Relaxed structures: R-3m RbYS2(10-14) on Pn-3m Cu2O(110)

2 cells of RbYS2(10-14) on 3 of Cu2O(110), with [1-210] along [001]; the film is strained by +4.8% and +0.7% in the plane and −0.7% along its normal. The learned potential PET-MAD placed the film on the substrate, for up to three pairs of terminations. DFT then relaxed up to 6 Å on each side of the interface, with the rest of the substrate held and the rest of the film rigid, and the same atoms of each slab alone.

The strained slab of R-3m RbYS2(10-14) alone (14 Rb, 28 S and 14 Y atoms), relaxed in r2SCAN+rVV10:
56
Lattice="4.2398 0 0 0 17.9879 0 0 0 32" pbc="T T F"
Rb 2.931 4.511 6.886
S 0.806 7.268 6.916
Rb 2.923 13.504 6.886
S 0.801 16.262 6.919
S 0.804 1.854 7.318
Y 2.927 8.951 7.332
S 0.802 10.85 7.319
Y 2.918 17.946 7.331
S 2.921 0.081 9.949
S 2.924 9.073 9.949
Y 0.803 1.966 10.053
Rb 0.808 6.381 10.061
Y 0.804 10.96 10.053
Rb 0.804 15.381 10.062
S 2.922 3.781 10.262
S 2.923 12.774 10.263
S 0.805 1.902 12.815
S 0.805 10.896 12.815
Y 2.924 3.751 13.031
Rb 2.924 8.25 13.034
Y 2.924 12.745 13.031
Rb 2.924 17.244 13.034
S 0.803 5.604 13.252
S 0.803 14.597 13.252
S 2.925 3.747 15.78
S 2.925 12.741 15.78
Rb 0.804 1.101 16
Y 0.804 5.596 15.997
Rb 0.804 10.095 16
Y 0.804 14.59 15.997
S 2.923 7.449 16.218
S 2.923 16.442 16.218
S 0.805 5.592 18.746
S 0.805 14.586 18.746
Rb 2.924 2.946 18.966
Y 2.924 7.442 18.962
Rb 2.924 11.941 18.966
Y 2.924 16.436 18.962
S 0.803 0.3 19.184
S 0.803 9.294 19.184
S 2.924 7.418 21.737
S 2.924 16.412 21.737
Y 0.803 0.239 21.945
Rb 0.804 4.821 21.945
Y 0.803 9.233 21.945
Rb 0.804 13.815 21.945
S 2.921 2.125 22.052
S 2.921 11.119 22.052
S 0.804 0.351 24.68
Y 2.92 2.248 24.667
S 0.804 9.345 24.68
Y 2.92 11.242 24.667
S 0.802 3.93 25.082
Rb 2.926 6.688 25.114
S 0.802 12.924 25.082
Rb 2.926 15.681 25.114
